Relaxed surfaces of TiSiNi14 (C2/m)

Miller indices refer to the conventional cell with roughly a = 8.6 Å, b = 14.9 Å, c = 8.2 Å, beta = 100.0°. A slab's termination, or an adsorbate's site, needn't be the most stable one. Unless it was free, the lattice is the bulk crystal's, which may come from another functional.

A (001) slab with H added as an adsorbate (HNi42Si3Ti3, net moment 19.9 μB), relaxed in r2SCAN with the first 24 atoms held:
49
Lattice="8.5601 0 0 4.28 7.445 0 0 0 20.8057" pbc="T T F"
Ni 8.541 2.462 6.146
Ni 6.368 3.718 6.142
Ni 10.648 3.727 6.142
Ni 4.261 4.983 6.146
Ni 4.264 0 6.183
Ni 8.55 0 6.192
Ni 2.14 1.243 6.179
Ni 6.416 1.247 6.192
Ni 4.261 2.46 6.154
Ni 8.541 4.985 6.154
Ni 6.42 6.202 6.179
Ni 10.696 6.198 6.192
Ni 1.419 2.457 8.138
Ni 5.699 4.988 8.138
Ni 1.425 0 8.169
Ni 5.678 0 8.153
Ni 3.552 1.216 8.161
Ni 7.832 1.217 8.161
Ni 5.684 2.457 8.184
Ti 3.552 3.733 8.161
Ti 7.832 3.712 8.161
Ni 9.964 4.988 8.184
Ni 7.832 6.229 8.161
Ni 12.112 6.228 8.161
Ni 4.958 1.225 10.168
Ni 9.254 1.236 10.186
Ni 2.837 2.474 10.172
Ni 7.113 2.451 10.199
Ni 5.006 3.729 10.211
Ni 9.294 3.729 10.178
Ni 7.112 4.965 10.174
Ni 11.399 4.99 10.201
Ni 4.969 6.209 10.2
Ni 9.253 6.211 10.196
Ni 7.107 7.44 10.178
Ni 11.4 7.443 10.195
Si 2.129 3.676 12.135
Ni 2.171 1.246 12.177
Ni 6.354 1.262 12.182
Ni 4.263 2.47 12.162
Ni 8.546 2.531 12.16
Si 6.419 3.721 12.17
Ni 4.257 4.901 12.23
Ni 8.543 4.945 12.161
Ni 6.455 6.183 12.175
Si 8.556 7.432 12.156
Ti 8.566 0.041 12.291
Ni 10.638 6.164 12.257
H 11.971 5.938 13.22

A (001) slab with H added as an adsorbate (HNi42Si3Ti3, net moment 20.1 μB), relaxed in r2SCAN with the first 24 atoms held:
49
Lattice="8.5601 0 0 4.28 7.445 0 0 0 20.8057" pbc="T T F"
Ni 8.541 2.462 6.146
Ni 6.368 3.718 6.142
Ni 10.648 3.727 6.142
Ni 4.261 4.983 6.146
Ni 4.264 0 6.183
Ni 8.55 0 6.192
Ni 2.14 1.243 6.179
Ni 6.416 1.247 6.192
Ni 4.261 2.46 6.154
Ni 8.541 4.985 6.154
Ni 6.42 6.202 6.179
Ni 10.696 6.198 6.192
Ni 1.419 2.457 8.138
Ni 5.699 4.988 8.138
Ni 1.425 0 8.169
Ni 5.678 0 8.153
Ni 3.552 1.216 8.161
Ni 7.832 1.217 8.161
Ni 5.684 2.457 8.184
Ti 3.552 3.733 8.161
Ti 7.832 3.712 8.161
Ni 9.964 4.988 8.184
Ni 7.832 6.229 8.161
Ni 12.112 6.228 8.161
Ni 2.819 0 10.173
Ni 7.116 0 10.192
Ni 4.963 1.229 10.182
Ni 9.253 1.236 10.188
Ni 7.112 2.443 10.22
Ni 2.837 2.483 10.177
Ni 5.016 3.718 10.181
Ni 9.296 3.727 10.181
Ni 7.118 4.962 10.177
Ni 11.392 5.002 10.22
Ni 4.973 6.209 10.188
Ni 9.243 6.216 10.182
Si 4.248 0 12.129
Ni 2.183 1.263 12.179
Ni 4.281 2.494 12.16
Ni 8.579 2.541 12.158
Si 2.162 3.741 12.17
Si 6.443 3.704 12.17
Ni 4.299 4.904 12.158
Ni 8.561 4.951 12.16
Ni 6.463 6.182 12.179
Ti 0.043 0 12.289
Ni 6.36 1.237 12.269
Ni 10.64 6.208 12.269
H 6.829 0 13.263

A (001) slab with H added as an adsorbate (HNi42Si3Ti3, net moment 19.6 μB), relaxed in r2SCAN with the first 24 atoms held:
49
Lattice="8.5601 0 0 4.28 7.445 0 0 0 20.8057" pbc="T T F"
Ti 8.55 0 6.012
Si 4.268 0 6.134
Ni 2.17 1.253 6.123
Ni 6.368 1.251 6.113
Ni 4.279 2.486 6.114
Ni 8.562 2.528 6.139
Si 2.158 3.726 6.116
Si 6.438 3.719 6.116
Ni 4.282 4.917 6.139
Ni 8.559 4.959 6.114
Ni 6.45 6.192 6.123
Ni 10.648 6.194 6.113
Ni 2.842 0 8.123
Ni 4.964 1.232 8.108
Ni 9.267 1.255 8.142
Ni 2.838 2.479 8.098
Ni 7.118 2.457 8.083
Ni 5.023 3.721 8.102
Ni 9.303 3.724 8.102
Ni 7.118 4.966 8.098
Ni 11.398 4.988 8.083
Ni 4.987 6.19 8.142
Ni 9.244 6.213 8.108
Ni 7.111 0 8.155
Ni 1.421 0 10.136
Ni 5.69 0.001 10.137
Ni 3.561 1.216 10.121
Ni 7.844 1.221 10.127
Ni 1.426 2.465 10.149
Ni 5.705 2.455 10.128
Ni 5.712 4.977 10.147
Ni 9.981 4.993 10.13
Ni 7.842 6.228 10.122
Ni 12.123 6.229 10.126
Ti 3.561 3.73 10.159
Ti 7.836 3.718 10.183
Ni 8.561 0.003 12.104
Ni 2.154 1.246 12.108
Ni 6.42 1.226 12.102
Ni 4.276 2.456 12.145
Ni 6.421 6.22 12.106
Ni 10.712 6.201 12.104
Ni 8.556 7.443 12.103
Ni 8.552 2.466 12.189
Ni 6.389 3.719 12.198
Ni 10.679 3.728 12.158
Ni 4.276 4.988 12.151
Ni 8.55 4.981 12.182
H 7.83 3.724 13.084

A (001) slab with NH2 added as an adsorbate (H2NNi42Si3Ti3, net moment 21.3 μB), relaxed in r2SCAN with the first 24 atoms held:
51
Lattice="8.5601 0 0 4.28 7.445 0 0 0 20.8057" pbc="T T F"
Ni 8.541 2.462 6.146
Ni 6.368 3.718 6.142
Ni 10.648 3.727 6.142
Ni 4.261 4.983 6.146
Ni 4.264 0 6.183
Ni 8.55 0 6.192
Ni 2.14 1.243 6.179
Ni 6.416 1.247 6.192
Ni 4.261 2.46 6.154
Ni 8.541 4.985 6.154
Ni 6.42 6.202 6.179
Ni 10.696 6.198 6.192
Ni 1.419 2.457 8.138
Ni 5.699 4.988 8.138
Ni 1.425 0 8.169
Ni 5.678 0 8.153
Ni 3.552 1.216 8.161
Ni 7.832 1.217 8.161
Ni 5.684 2.457 8.184
Ti 3.552 3.733 8.161
Ti 7.832 3.712 8.161
Ni 9.964 4.988 8.184
Ni 7.832 6.229 8.161
Ni 12.112 6.228 8.161
Ni 2.819 0.005 10.171
Ni 7.127 0 10.219
Ni 4.985 1.229 10.218
Ni 9.242 1.23 10.197
Ni 7.108 2.448 10.23
Ni 2.838 2.477 10.174
Ni 5.014 3.72 10.177
Ni 9.296 3.733 10.173
Ni 7.112 4.971 10.173
Ni 11.4 4.996 10.185
Ni 4.973 6.212 10.184
Ni 9.235 6.226 10.163
Si 4.229 0.003 12.14
Ni 8.588 2.589 12.124
Ni 10.601 6.142 12.146
Ni 2.165 1.265 12.175
Ni 4.281 2.503 12.158
Si 2.171 3.722 12.166
Si 6.413 3.755 12.151
Ni 4.27 4.932 12.151
Ni 8.53 4.971 12.163
Ni 6.439 6.198 12.179
Ti 8.562 0.007 12.441
Ni 6.341 1.223 12.372
N 7.405 0.689 13.962
H 7.669 1.491 14.527
H 6.889 0.051 14.56
